Relaxed structures from a DFT study of S substituting for Al at the coincidence interface of NiAl(110) with O-terminated α-quartz SiO2(0001)

They can include metastable forms and reference structures, such as a clean host or a free molecule. Learned potentials proposed many of the starting structures, and made any amorphous part.

A periodic cell (Al92Ni92O96Si40), relaxed in r2SCAN with the first 54 atoms held:
320
Lattice="8.5906 0 0 0 20.2483 0 -0.2055 -1.1179 22.9978" pbc="T T T"
Al 0.323 1.729 0.011
Al 5.979 9.548 0.025
Al 0.394 13.598 -0.001
Ni 4.376 11.595 0.145
Ni 4.623 15.631 0.084
Ni 7.573 15.771 0.084
Al 6.074 5.73 0.183
Ni 1.766 19.882 0.2
Ni 4.412 19.917 0.238
Ni 7.407 20.069 0.189
Ni 7.306 3.6 0.286
Ni 2.131 4.267 0.263
Ni 1.568 7.398 0.301
Ni 7.726 11.599 0.334
Ni 4.506 3.777 0.377
Ni 7.671 7.635 0.387
Ni 3.167 9.546 0.438
Ni 1.755 11.624 0.533
O 2.204 10.683 20.132
Si 1.721 12.199 20.113
Si 6.151 -0.818 20.418
Si 1.805 7.101 20.401
Si 5.924 9.851 20.381
Si 6.051 14.707 20.443
Si 1.688 17.089 20.406
Si 5.831 4.633 20.533
Si 1.35 2.234 20.606
O 5.475 0.411 21.19
O 1.165 8.38 21.202
O 6.087 8.532 21.294
O 2.344 15.921 21.348
O 1.01 3.581 21.419
O 5.422 11.062 21.354
O 6.557 13.489 21.383
O 5.229 15.69 21.448
O 6.41 18.176 21.432
O 2.326 6.003 21.451
Al 2.36 9.73 21.535
O 0.728 17.831 21.503
O 6.87 3.853 21.569
O 1.46 12.817 21.64
O 1.416 0.973 21.668
O 4.889 5.296 21.715
Al -0.101 4.444 22.546
Al 3.287 5 22.596
Al 5.874 12.322 22.563
Al 5.809 16.915 22.613
Al 5.644 0.659 22.918
Al 0.334 8.46 22.94
Al 3.006 16.685 22.894
Al 0.069 16.781 22.876
Al 2.833 0.674 22.972
Al 2.891 12.56 22.989
Ni 1.487 14.754 22.977
Ni 4.696 13.739 1.81
Ni 4.655 17.792 1.838
Ni 7.37 17.817 1.769
Ni 7.416 13.743 1.912
Al 3.174 15.746 1.949
Ni 1.733 17.768 1.896
Ni 1.718 1.565 2.049
Ni 7.415 1.653 1.992
Al 0.358 3.662 2.022
Ni 7.473 9.669 2.048
Al 0.319 15.738 1.973
Al 6.051 15.766 1.986
Al 0.267 19.825 2.033
Al 5.997 19.866 2.048
Ni 4.56 1.612 2.058
Ni 4.486 5.681 2.063
Ni 7.551 5.658 2.062
Al 3.186 7.743 2.053
Al 5.998 7.656 2.076
Al 6.037 11.719 2.068
Ni 1.75 13.71 2.103
Al 3.117 19.815 2.111
Al 3.111 3.601 2.242
Al 5.996 3.67 2.195
Ni 1.754 5.708 2.179
Ni 4.71 9.723 2.185
Al 0.363 7.71 2.266
Ni 1.676 9.735 2.308
Al 0.269 11.728 2.324
Al 3.265 11.704 2.257
Al 0.266 17.776 3.908
Al 3.172 17.778 3.936
Al 6.019 13.764 4.034
Ni 1.739 15.758 3.959
Ni 4.612 15.781 4.018
Ni 7.439 15.769 4.024
Al 6.025 17.794 3.958
Ni 4.588 19.817 4.032
Ni 7.453 19.814 4.035
Al 0.272 1.605 4.058
Al 3.131 1.594 4.108
Al 6.026 1.608 4.08
Ni 7.487 3.636 4.096
Al 6.023 5.649 4.1
Al 0.299 5.665 4.137
Ni 4.592 7.657 4.067
Ni 7.42 7.67 4.104
Al 6.045 9.7 4.144
Al 0.273 13.765 4.106
Al 3.195 13.755 4.092
Ni 1.678 19.821 4.053
Ni 1.67 3.635 4.155
Ni 4.579 3.623 4.153
Al 3.148 5.658 4.157
Ni 1.784 7.702 4.166
Al 0.261 9.719 4.213
Al 3.199 9.711 4.183
Ni 1.755 11.732 4.244
Ni 4.661 11.72 4.243
Ni 7.382 11.757 4.233
Ni 1.706 17.816 5.89
Al 3.116 15.773 6.046
Ni 4.56 17.827 5.974
Ni 7.487 17.773 5.958
Al 3.124 19.838 6.049
Al 6.035 19.832 6.027
Ni 1.667 1.605 6.126
Ni 4.589 1.628 6.096
Ni 7.477 1.611 6.12
Al 3.105 3.633 6.141
Al 6.052 3.629 6.147
Ni 4.589 5.626 6.145
Ni 7.475 5.667 6.146
Al 0.281 7.706 6.14
Al 3.178 7.684 6.147
Al 6.002 7.661 6.12
Ni 4.608 13.785 6.08
Al 6.003 15.75 6.117
Al 0.344 15.772 6.055
Al 0.278 19.823 6.076
Al 0.292 3.65 6.182
Ni 1.693 5.692 6.17
Ni 1.749 9.736 6.188
Ni 4.616 9.69 6.182
Ni 7.379 9.733 6.159
Al 0.233 11.742 6.227
Al 3.206 11.735 6.227
Ni 1.673 13.718 6.169
Ni 7.472 13.797 6.151
Al 6.002 11.828 6.343
Al 3.062 17.794 7.943
Al 6.041 17.791 7.899
Al 3.189 13.741 8.032
Ni 7.565 15.838 8.035
Al 0.364 17.8 7.981
Ni 4.582 19.825 7.98
Al 3.125 1.597 8.052
Al 6.037 1.567 8.075
Ni 4.52 3.624 8.108
Al 6.056 5.64 8.099
Al 3.136 5.658 8.122
Ni 1.754 7.699 8.114
Ni 7.407 7.674 8.095
Al 0.236 9.701 8.107
Ni 4.427 15.796 8.088
Ni 7.46 19.829 8.087
Al 0.281 1.605 8.165
Ni 7.53 3.636 8.215
Al 0.262 5.699 8.229
Ni 4.571 7.684 8.158
Al 3.175 9.723 8.175
Al 5.999 9.71 8.174
Ni 1.688 11.748 8.169
Ni 6.057 13.877 8.244
Ni 1.681 19.84 8.172
Ni 1.709 3.644 8.261
Al 0.134 13.74 8.322
Ni 1.709 15.682 8.257
Ni 7.365 11.711 8.395
Ni 4.653 11.822 8.503
Ni 4.598 17.879 9.682
Ni 5.987 15.909 9.84
Ni 7.441 17.865 9.767
Ni 4.569 1.637 9.907
Ni 1.783 1.615 10.008
Ni 7.394 1.678 10.036
Al 5.959 3.607 10.035
Ni 1.78 5.622 10.013
Ni 4.633 5.691 9.951
Ni 7.47 9.516 10.016
Ni 1.58 9.559 9.979
Ni 1.926 13.587 9.992
Ni 1.761 17.828 10.035
Al 3.276 -0.401 10.13
Ni 5.952 -0.446 10.148
Ni 0.268 7.543 10.061
Ni 4.634 9.622 10.074
Ni 7.347 5.562 10.15
Al 6.047 7.644 10.217
Al 4.684 13.926 10.187
Al 0.23 15.896 10.246
Al 0.098 -0.358 10.337
Al 3.002 11.412 10.259
Al 0.307 11.652 10.28
Al 3.115 7.642 10.416
Al 3.23 3.658 10.476
Al 0.376 3.599 10.615
Al 6.047 11.471 10.696
Al 3.464 16.366 11.058
Al 5.984 17.689 11.639
O 7.681 11.526 11.728
O 5.058 12.783 11.713
O 3.397 14.607 11.7
Al 5.604 1.074 11.944
O 0.054 15.332 11.914
O 3.659 4.098 12.245
Al 0.919 8.092 12.179
Al 1.341 18.422 12.242
O 0.22 -0.426 12.286
O 0.644 4.202 12.313
Al 5.254 5.369 12.276
O 7.061 5.599 12.299
O 2.746 7.977 12.285
O 4.378 17.196 12.495
O 7.102 1.517 12.723
Si 4.096 13.577 12.818
O 7.037 17.263 12.956
O 4.466 1.668 13.119
O 0.432 9.488 13.064
O 2.683 19.168 13.062
Si 8.347 5.206 13.178
O 4.944 6.815 13.152
Si 8.168 10.825 13.166
Si 8.129 16.134 13.19
Si 8.239 0.645 13.406
Si 4.031 3.129 13.503
Si 3.818 7.844 13.524
Si 3.901 18.306 13.601
O 0.618 6.63 13.691
O 3.07 12.658 13.694
O 0.895 17.15 13.659
O 0.48 12 13.835
O 5.047 14.466 13.754
O 5.306 4.149 13.937
O 4.462 9.274 13.944
O 5.188 19.241 13.88
O 0.8 1.623 13.967
O 6.812 10.486 13.969
O 7.617 15.107 14.341
O 7.608 -0.226 14.638
O 7.798 4.607 14.599
O 2.94 3.062 14.683
Si 1.837 12.16 14.697
O 2.975 7.249 14.77
Si 5.737 9.68 14.857
Si 6.175 14.612 14.912
O 3.332 17.465 14.873
Si 1.74 17.291 15.119
Si 6.133 -0.627 15.155
Si 1.743 2.087 15.184
Si 6.32 4.411 15.219
Si 1.449 6.958 15.152
O 2.081 10.746 15.458
O 6.328 8.342 15.568
O 6.317 13.162 15.592
O 0.921 8.322 15.847
O 1.599 13.284 15.829
O 1.452 15.896 15.793
O 5.445 0.611 15.919
O 2.274 0.738 15.882
O 1.187 18.542 15.946
O 5.837 5.738 15.986
O 5.284 10.722 15.998
O 5.62 15.696 15.959
O 1.422 5.668 16.105
O 6.168 18.328 16.089
O 6.227 3.126 16.16
O 0.978 2.995 16.287
Si 1.546 9.663 16.56
Si 6.069 7.188 16.676
Si 5.729 12.112 16.677
Si 1.535 14.605 16.739
Si 1.743 -0.453 16.825
Si 5.69 1.821 16.949
Si 5.839 16.981 16.905
Si 1.25 4.376 17.079
O 4.388 12.668 17.369
O 2.817 9.256 17.458
O 0.363 10.287 17.472
O 7.39 7.064 17.611
O 4.773 7.524 17.57
O 0.186 14.639 17.638
O 2.881 14.756 17.617
O 0.511 0.054 17.716
O 4.282 2.183 17.658
O 3.016 19.332 17.68
O 6.886 11.9 17.757
O 7.169 16.763 17.784
O 4.476 17.13 17.765
O -0.099 4.646 17.941
O 6.802 1.384 18.012
O 2.592 4.212 18.005
Si 3.869 8.542 18.445
Si 3.844 13.748 18.433
Si 8.052 11.119 18.535
Si 8.194 15.827 18.582
Si 3.882 18.368 18.631
Si 8.069 0.728 18.749
Si 3.609 3.167 18.745
Si 7.954 5.99 18.678
O 0.882 16.674 19.078
O 4.819 9.607 19.198
O 5.122 14.412 19.151
O 5.198 19.105 19.159
O 0.36 12.267 19.254
O 0.649 6.577 19.428
O 0.196 1.941 19.53
O 4.847 3.888 19.508
O 3.06 7.677 19.556
O 7.349 10.176 19.643
O 2.916 13.106 19.563
O 6.746 5.645 19.69
O 7.595 -0.407 19.785
O 2.77 2.328 19.837
O 7.443 15.308 19.894
O 2.944 17.961 19.873

A slab (Al91Ni92O96SSi40, net moment 1.6 μB), relaxed in r2SCAN with the first 54 atoms held:
320
Lattice="8.5906 0 0 0 20.2483 0 0 0 36.5" pbc="T T F"
Si 1.721 12.199 15.049
O 2.204 10.683 15.067
Si 1.805 7.101 15.336
Si 5.924 9.851 15.316
Si 1.688 17.089 15.341
Si 6.051 14.707 15.378
Si 6.151 19.43 15.353
Si 1.35 2.234 15.541
Si 5.831 4.633 15.468
O 5.475 0.411 16.125
O 1.165 8.38 16.137
O 6.087 8.532 16.229
O 5.422 11.062 16.289
O 6.557 13.489 16.318
O 2.344 15.921 16.283
O 1.01 3.581 16.354
O 2.326 6.003 16.386
O 5.229 15.69 16.383
O 0.728 17.831 16.438
O 6.41 18.176 16.367
O 6.87 3.853 16.504
Al 2.36 9.73 16.47
O 1.416 0.973 16.603
O 4.889 5.296 16.65
O 1.46 12.817 16.575
Al 8.49 4.444 17.481
Al 3.287 5 17.531
Al 5.874 12.322 17.498
Al 5.809 16.915 17.548
Al 3.006 16.685 17.829
Al 0.069 16.781 17.811
Al 0.117 0.612 17.944
Al 2.833 0.674 17.907
Al 5.644 0.659 17.853
Al 0.334 8.46 17.875
Al 0.188 12.48 17.932
Al 2.891 12.56 17.924
Ni 1.487 14.754 17.912
Al 5.774 8.43 17.958
Ni 4.417 14.513 18.017
Ni 7.367 14.653 18.017
Al 5.869 4.613 18.116
Ni 4.17 10.477 18.078
Ni 1.561 18.764 18.133
Ni 7.201 18.951 18.122
Ni 7.101 2.482 18.219
Ni 1.925 3.15 18.195
Ni 1.363 6.28 18.234
Ni 4.206 18.799 18.171
Ni 4.3 2.659 18.31
Ni 7.466 6.517 18.319
Ni 7.521 10.481 18.267
Ni 2.962 8.428 18.371
Ni 1.549 10.507 18.466
O 3.62 18.617 6.502
O 4.513 12.819 6.593
O 8.094 16.004 6.606
O 0.29 10.149 6.72
O 0.008 0.393 6.843
O 4.613 2.855 6.846
O 8.556 5.292 6.85
O 4.348 7.269 6.87
O 5.25 11.877 7.676
O 0.922 4.362 7.765
O 5.014 16.923 7.787
O 0.911 19.724 7.816
O 5.272 1.83 7.907
O 0.965 9.304 7.918
Si 7.527 16.322 8.05
Si 3.85 18.122 8.015
O 5.217 6.63 8.069
Si 4.049 12.87 8.143
Si 8.335 10.338 8.232
O 6.293 17.475 8.17
Si 8.287 0.368 8.429
Si 4.066 2.82 8.366
Si 8.296 5.2 8.44
Si 3.971 7.627 8.402
O 2.628 12.287 8.579
O 6.916 9.771 8.678
O 6.962 14.954 8.743
O 2.58 17.402 8.698
O 2.62 2.279 8.757
O 7.056 4.423 9.072
O 2.668 7.04 9.105
O 4.365 9.04 9.066
O 0.115 11.644 9.105
O 4.423 14.099 9.107
O 8.554 17.043 9.09
O 4.404 19.228 9.069
O 7.016 19.919 9.058
O 0.128 1.6 9.385
O 4.447 3.98 9.425
O 0.092 6.423 9.422
Si 5.734 9.573 9.749
Si 1.528 12.128 9.747
Si 5.807 14.618 9.796
Si 1.383 17.335 9.763
Si 5.695 19.638 9.929
Si 1.565 2.074 9.953
Si 5.845 4.386 10.131
Si 1.427 6.998 10.13
O 5.403 10.953 10.513
O 1.347 13.518 10.525
O 1.288 18.725 10.61
O 5.352 0.792 10.682
O 1.101 8.476 10.689
O 5.47 15.913 10.691
O 1.327 3.46 10.762
O 5.668 5.838 10.816
O 6.234 8.461 10.813
O 2.006 10.986 10.79
O 6.307 13.432 10.78
O 1.713 16.149 10.815
O 2.147 0.959 10.963
O 5.999 18.515 11.058
O 6.157 3.274 11.268
O 1.823 5.998 11.356
Si 1.655 9.666 11.636
Si 5.829 12.111 11.556
Si 1.589 14.736 11.551
Si 6.063 7.13 11.69
Si 5.788 17.074 11.747
Si 1.777 19.813 11.689
Si 5.725 1.823 11.849
Si 1.515 4.524 11.953
O 3.014 9.156 12.33
O 2.978 14.537 12.372
O 7.461 6.893 12.469
O 7.064 11.63 12.46
O 4.531 12.421 12.476
O 0.285 14.746 12.534
O 3.07 19.315 12.512
O 7.15 16.768 12.577
O 4.381 2.006 12.743
O 0.518 10.003 12.729
O 4.487 17.105 12.73
O 0.58 20.116 12.729
O 6.929 1.28 12.766
O 0.125 4.592 12.815
O 4.872 7.339 12.763
O 2.749 4.112 12.926
Si 3.886 13.626 13.338
Si 3.948 8.473 13.431
Si 8.174 15.881 13.443
Si 8.122 11.023 13.493
Si 3.876 18.369 13.533
Si 8.121 0.66 13.641
Si 8.047 5.869 13.561
Si 3.683 3.058 13.72
O 0.822 16.733 14.042
O 4.851 9.607 14.132
O 5.102 14.36 14.114
O 5.176 19.107 14.118
O 0.359 12.251 14.18
O 0.23 1.899 14.435
O 0.664 6.548 14.374
O 4.874 3.827 14.499
O 2.901 13.115 14.5
O 6.825 5.527 14.576
O 3.068 7.731 14.569
O 7.354 10.218 14.66
O 7.587 19.859 14.744
O 2.796 2.309 14.84
O 7.402 15.331 14.755
O 2.925 17.975 14.787
Ni 7.177 16.687 19.72
Ni 4.48 12.617 19.769
Ni 7.212 12.616 19.826
Ni 1.524 16.649 19.849
Ni 4.454 16.676 19.778
Ni 7.223 0.532 19.932
Al 0.121 14.619 19.903
Al 2.963 14.635 19.872
Al 5.852 14.644 19.899
Ni 1.516 0.435 19.99
Ni 4.36 0.491 19.996
Al 0.159 2.538 19.96
Ni 7.341 4.529 20.015
Ni 4.298 4.554 20.008
Al 5.809 6.529 20.034
Al 2.99 6.613 20.003
Ni 7.272 8.546 19.999
Al 5.836 10.588 19.984
Ni 1.553 12.589 20.022
Al 0.062 18.697 19.988
Al 5.802 18.741 19.993
Al 5.795 2.541 20.127
Ni 1.557 4.578 20.13
Ni 4.517 8.58 20.13
Al 2.919 18.687 20.058
Al 2.912 2.476 20.175
Al 0.158 6.572 20.215
Ni 1.482 8.595 20.25
Al 0.075 10.595 20.239
Al 3.063 10.558 20.171
Ni 1.545 14.631 21.889
Ni 7.242 14.639 21.919
Ni 4.416 14.654 21.892
Al 0.067 16.653 21.9
Al 2.977 16.652 21.904
Al 5.835 16.67 21.911
Al 0.077 0.471 22.009
Al 5.823 0.47 22.026
Ni 7.282 2.493 22.022
Ni 4.408 6.539 22.044
Al 0.078 12.635 22.015
Al 3.02 12.629 21.997
Al 5.82 12.632 21.956
Ni 1.488 18.678 22.018
Ni 4.404 18.671 21.998
Ni 7.245 18.689 22.014
Al 2.949 0.456 22.054
Ni 1.486 2.495 22.089
Ni 4.389 2.493 22.085
Al 0.104 4.525 22.1
Al 2.967 4.529 22.108
Al 5.827 4.519 22.054
Ni 7.229 6.523 22.084
Ni 1.589 6.556 22.134
Al 3.002 8.569 22.137
Al 5.864 8.56 22.109
Ni 1.57 10.604 22.138
Ni 4.457 10.593 22.118
Ni 7.202 10.62 22.114
Al 0.073 8.571 22.158
Al 0.104 14.639 23.948
Al 2.969 14.643 23.946
Ni 1.535 16.663 23.907
Ni 1.562 12.606 24.026
Ni 7.217 12.629 24.042
Al 5.819 14.654 23.96
Ni 4.404 16.679 23.972
Ni 7.235 16.665 23.997
Al 0.094 18.697 24.028
Al 2.948 18.701 24.012
Al 5.821 18.69 24.032
Ni 1.51 0.49 24.052
Ni 4.412 0.484 24.07
Ni 7.244 0.478 24.067
Al 0.077 2.509 24.094
Al 2.966 2.499 24.091
Al 5.838 2.495 24.092
Ni 1.534 4.541 24.125
Ni 4.423 4.505 24.106
Ni 7.24 4.529 24.118
Al 0.088 6.55 24.116
Al 3.006 6.546 24.136
Al 5.823 6.537 24.136
Ni 4.427 8.559 24.143
Al 0.093 10.6 24.104
Al 2.987 10.595 24.112
Al 5.839 10.605 24.133
Ni 4.421 12.618 24.094
Ni 1.531 8.578 24.16
Ni 7.26 8.563 24.167
Ni 7.285 14.67 25.948
Al 0.177 16.661 25.929
Al 0.092 12.627 25.995
Ni 1.544 14.619 25.971
Ni 4.352 14.682 25.953
Al 2.912 16.674 25.962
Ni 4.335 18.693 26.011
Ni 7.293 18.662 26.031
Al 5.829 0.406 26.108
Al 0.099 0.477 26.065
Al 2.962 0.48 26.059
Ni 1.533 2.488 26.069
Ni 4.428 2.485 26.137
Ni 7.234 2.487 26.125
Al 0.102 4.541 26.105
Al 2.975 4.515 26.101
Ni 1.558 6.563 26.078
Al 2.988 8.588 26.133
Al 5.819 8.582 26.147
Ni 1.528 10.599 26.109
Ni 4.411 10.606 26.101
Ni 7.262 10.604 26.12
Al 2.996 12.62 26.112
Al 5.785 16.662 26.09
Ni 1.535 18.718 26.071
Al 5.827 4.532 26.172
Ni 4.41 6.565 26.213
Ni 7.231 6.56 26.164
Al 0.104 8.552 26.198
Al 5.779 12.705 26.212
Ni 1.48 12.644 27.928
Ni 7.35 12.615 27.947
Ni 4.186 16.597 27.947
Ni 7.456 16.668 27.855
Ni 1.565 0.446 27.982
Ni 4.387 0.517 28.048
Ni 7.255 0.531 28.039
Ni 1.531 4.48 27.999
Ni 5.871 14.763 27.956
Ni 1.491 16.697 28.035
Ni 5.786 18.545 27.965
Ni 7.451 4.482 28.108
Ni 4.212 4.566 28.12
Ni 0.178 6.524 28.083
Ni 4.395 8.635 28.078
Ni 7.209 8.607 28.106
Ni 1.597 8.677 28.094
Al 0.073 14.601 28.06
Al 2.982 14.582 28.076
Al 0.049 18.785 28.109
Al 0.151 2.444 28.182
Al 2.935 2.478 28.195
Al 5.827 2.552 28.235
Al 2.825 6.593 28.231
Al 5.848 10.639 28.169
Al 0.107 10.653 28.223
Al 2.973 10.691 28.166
Al 3.044 18.699 28.169
Al 5.897 6.571 28.288
Al 5.863 16.74 29.576
S 5.846 4.583 29.657
Al 5.852 19.965 29.724
Al 0.131 8.04 29.789
Al 8.584 16.691 29.953

A slab (Al91Ni92O96SSi40, net moment 2 μB), relaxed in r2SCAN with the first 54 atoms held:
320
Lattice="8.5906 0 0 0 20.2483 0 0 0 36.5" pbc="T T F"
Si 1.721 12.199 15.049
O 2.204 10.683 15.067
Si 1.805 7.101 15.336
Si 5.924 9.851 15.316
Si 1.688 17.089 15.341
Si 6.051 14.707 15.378
Si 6.151 19.43 15.353
Si 1.35 2.234 15.541
Si 5.831 4.633 15.468
O 5.475 0.411 16.125
O 1.165 8.38 16.137
O 6.087 8.532 16.229
O 5.422 11.062 16.289
O 6.557 13.489 16.318
O 2.344 15.921 16.283
O 1.01 3.581 16.354
O 2.326 6.003 16.386
O 5.229 15.69 16.383
O 0.728 17.831 16.438
O 6.41 18.176 16.367
O 6.87 3.853 16.504
Al 2.36 9.73 16.47
O 1.416 0.973 16.603
O 4.889 5.296 16.65
O 1.46 12.817 16.575
Al 8.49 4.444 17.481
Al 3.287 5 17.531
Al 5.874 12.322 17.498
Al 5.809 16.915 17.548
Al 3.006 16.685 17.829
Al 0.069 16.781 17.811
Al 0.117 0.612 17.944
Al 2.833 0.674 17.907
Al 5.644 0.659 17.853
Al 0.334 8.46 17.875
Al 0.188 12.48 17.932
Al 2.891 12.56 17.924
Ni 1.487 14.754 17.912
Al 5.774 8.43 17.958
Ni 4.417 14.513 18.017
Ni 7.367 14.653 18.017
Al 5.869 4.613 18.116
Ni 4.17 10.477 18.078
Ni 1.561 18.764 18.133
Ni 7.201 18.951 18.122
Ni 7.101 2.482 18.219
Ni 1.925 3.15 18.195
Ni 1.363 6.28 18.234
Ni 4.206 18.799 18.171
Ni 4.3 2.659 18.31
Ni 7.466 6.517 18.319
Ni 7.521 10.481 18.267
Ni 2.962 8.428 18.371
Ni 1.549 10.507 18.466
O 3.625 18.62 6.502
O 4.514 12.818 6.594
O 8.094 16.005 6.605
O 0.29 10.149 6.721
O 0.005 0.392 6.843
O 4.613 2.853 6.845
O 8.557 5.293 6.85
O 4.349 7.269 6.87
O 5.251 11.876 7.677
O 0.922 4.362 7.766
O 5.012 16.922 7.789
O 0.91 19.723 7.814
O 5.274 1.831 7.906
O 0.965 9.304 7.918
Si 7.526 16.324 8.049
Si 3.85 18.122 8.015
O 5.217 6.63 8.069
Si 4.05 12.869 8.143
Si 8.335 10.337 8.232
O 6.292 17.476 8.168
Si 8.287 0.367 8.429
Si 4.067 2.819 8.365
Si 8.296 5.201 8.44
Si 3.971 7.627 8.402
O 2.629 12.287 8.579
O 6.917 9.771 8.678
O 6.961 14.955 8.741
O 2.578 17.404 8.695
O 2.622 2.277 8.757
O 7.056 4.424 9.072
O 2.668 7.041 9.105
O 4.365 9.041 9.065
O 0.115 11.643 9.106
O 4.423 14.099 9.108
O 8.553 17.045 9.088
O 4.403 19.226 9.072
O 7.016 19.919 9.061
O 0.13 1.599 9.384
O 4.447 3.979 9.424
O 0.092 6.423 9.422
Si 5.734 9.573 9.749
Si 1.529 12.128 9.747
Si 5.807 14.618 9.795
Si 1.382 17.336 9.761
Si 5.694 19.638 9.931
Si 1.565 2.074 9.953
Si 5.845 4.386 10.13
Si 1.427 6.998 10.13
O 5.404 10.953 10.513
O 1.348 13.518 10.524
O 1.288 18.725 10.61
O 5.351 0.792 10.682
O 1.101 8.477 10.689
O 5.47 15.912 10.691
O 1.329 3.461 10.761
O 5.668 5.837 10.816
O 6.233 8.46 10.813
O 2.007 10.986 10.79
O 6.308 13.432 10.778
O 1.712 16.149 10.813
O 2.147 0.959 10.964
O 5.999 18.515 11.059
O 6.157 3.274 11.267
O 1.823 5.999 11.356
Si 1.655 9.666 11.636
Si 5.829 12.111 11.555
Si 1.589 14.737 11.55
Si 6.063 7.129 11.69
Si 5.787 17.073 11.747
Si 1.778 19.813 11.689
Si 5.725 1.823 11.849
Si 1.516 4.524 11.953
O 3.014 9.156 12.33
O 2.977 14.539 12.372
O 7.461 6.892 12.469
O 7.064 11.632 12.461
O 4.531 12.424 12.474
O 0.285 14.747 12.533
O 3.071 19.315 12.512
O 7.15 16.767 12.578
O 4.382 2.006 12.744
O 0.517 10.004 12.728
O 4.487 17.105 12.731
O 0.581 20.115 12.73
O 6.93 1.28 12.766
O 0.125 4.592 12.814
O 4.872 7.339 12.764
O 2.749 4.112 12.925
Si 3.885 13.627 13.338
Si 3.948 8.472 13.431
Si 8.174 15.881 13.443
Si 8.121 11.024 13.493
Si 3.876 18.368 13.533
Si 8.122 0.66 13.641
Si 8.048 5.868 13.561
Si 3.683 3.058 13.72
O 0.822 16.733 14.042
O 4.851 9.608 14.132
O 5.101 14.361 14.114
O 5.176 19.108 14.118
O 0.358 12.251 14.181
O 0.23 1.899 14.435
O 0.665 6.548 14.373
O 4.873 3.827 14.5
O 2.901 13.115 14.498
O 6.826 5.526 14.576
O 3.069 7.731 14.57
O 7.354 10.218 14.66
O 7.587 19.859 14.745
O 2.796 2.309 14.84
O 7.402 15.33 14.755
O 2.925 17.975 14.787
Ni 7.175 16.693 19.712
Ni 4.482 12.614 19.766
Ni 7.216 12.614 19.831
Ni 1.526 16.651 19.846
Ni 4.455 16.678 19.773
Ni 7.221 0.532 19.929
Al 0.117 14.622 19.898
Al 2.966 14.636 19.87
Al 5.854 14.644 19.896
Ni 1.516 0.436 19.991
Ni 4.358 0.494 19.995
Al 0.157 2.542 19.966
Ni 7.335 4.531 20.033
Ni 4.298 4.557 20.017
Al 5.809 6.529 20.038
Al 2.989 6.613 20.007
Ni 7.273 8.546 19.996
Al 5.838 10.587 19.983
Ni 1.551 12.593 20.018
Al 0.062 18.7 19.983
Al 5.798 18.744 19.989
Al 5.795 2.546 20.132
Ni 1.559 4.577 20.141
Ni 4.517 8.582 20.131
Al 2.921 18.69 20.06
Al 2.913 2.48 20.18
Al 0.158 6.569 20.217
Ni 1.48 8.592 20.247
Al 0.078 10.593 20.239
Al 3.058 10.556 20.17
Ni 1.537 14.637 21.875
Ni 7.239 14.638 21.922
Ni 4.427 14.651 21.881
Al 0.055 16.656 21.88
Al 2.98 16.654 21.898
Al 5.838 16.671 21.899
Al 0.075 0.476 22.007
Al 5.821 0.478 22.024
Ni 7.279 2.504 22.035
Al 0.077 12.636 22.013
Al 3.016 12.63 21.988
Al 5.827 12.63 21.959
Ni 1.481 18.677 22.014
Ni 4.41 18.675 22.005
Ni 7.241 18.706 22.003
Al 2.948 0.457 22.053
Ni 1.486 2.49 22.096
Ni 4.389 2.498 22.098
Al 0.107 4.525 22.119
Al 2.965 4.529 22.128
Al 5.825 4.519 22.077
Ni 4.407 6.539 22.054
Ni 7.232 6.518 22.09
Ni 1.589 6.559 22.139
Al 2.998 8.57 22.135
Al 5.865 8.558 22.103
Ni 1.563 10.608 22.145
Ni 4.459 10.596 22.11
Ni 7.211 10.611 22.117
Al 0.079 8.568 22.157
Al 0.095 14.64 23.944
Al 2.961 14.646 23.899
Ni 1.498 16.669 23.876
Ni 1.546 12.609 24.026
Al 5.837 14.649 23.977
Ni 4.43 16.676 23.957
Ni 7.232 16.664 23.984
Al 0.079 18.696 24.022
Al 2.956 18.7 24.003
Al 5.826 18.686 24.036
Ni 1.507 0.484 24.054
Ni 4.412 0.464 24.064
Ni 7.242 0.473 24.053
Al 0.085 2.511 24.107
Al 2.953 2.497 24.102
Al 5.838 2.49 24.109
Ni 4.414 4.499 24.141
Al 0.102 6.548 24.128
Al 5.819 6.535 24.139
Ni 4.428 8.567 24.128
Ni 7.257 8.56 24.137
Al 0.091 10.597 24.117
Al 2.992 10.597 24.107
Al 5.841 10.609 24.13
Ni 4.421 12.619 24.062
Ni 7.233 12.625 24.059
Ni 1.529 4.543 24.156
Ni 7.253 4.529 24.162
Al 2.999 6.545 24.151
Ni 1.538 8.577 24.167
Ni 1.55 14.616 25.928
Ni 4.309 14.699 25.884
Al 0.139 16.672 25.931
Al 2.901 16.683 25.855
Al 0.101 12.624 26.033
Ni 7.354 14.653 26.006
Ni 1.526 18.727 26.031
Ni 4.368 18.679 26.038
Ni 7.267 18.662 26.041
Al 5.83 0.415 26.115
Al 0.1 0.468 26.057
Al 2.945 0.472 26.052
Ni 1.528 2.499 26.112
Ni 4.393 2.475 26.129
Ni 7.26 2.486 26.128
Ni 1.562 6.567 26.128
Ni 7.247 6.559 26.128
Al 2.996 8.588 26.139
Al 5.827 8.589 26.141
Ni 1.542 10.596 26.109
Ni 4.423 10.619 26.095
Ni 7.245 10.652 26.137
Al 3.009 12.615 26.08
Al 5.833 16.626 26.128
Al 0.106 4.547 26.188
Al 2.971 4.518 26.152
Al 5.821 4.521 26.187
Ni 4.402 6.556 26.209
Al 0.096 8.564 26.184
Al 5.783 12.724 26.192
Ni 1.575 16.699 27.849
Ni 4.112 16.656 27.839
Ni 1.536 12.623 27.915
Ni 5.651 14.646 27.884
Ni 1.526 0.44 27.994
Ni 4.33 0.491 28.014
Ni 7.323 0.469 28.018
Ni 7.345 12.725 28.036
Al 3.062 14.561 28.043
Ni 7.525 16.54 27.953
Ni 5.854 18.503 28.044
Ni 1.562 4.484 28.074
Ni 0.111 6.477 28.106
Ni 1.568 8.639 28.088
Ni 4.396 8.661 28.076
Ni 7.245 8.677 28.095
Al 0.345 14.646 28.136
Al 0.046 18.664 28.139
Al 5.827 2.45 28.168
Al 0.117 2.47 28.232
Al 2.951 2.486 28.237
Ni 7.255 4.481 28.159
Ni 4.361 4.572 28.168
Al 5.919 6.653 28.225
Al 0.111 10.684 28.209
Al 2.97 10.665 28.168
Al 5.844 10.663 28.165
Al 3.004 18.72 28.159
Al 2.876 6.586 28.27
S 7.035 14.604 29.55
Al 5.708 16.637 29.456
Al 5.817 20.079 29.683
Al 0.101 8.002 29.792
Al 5.822 4.545 29.995
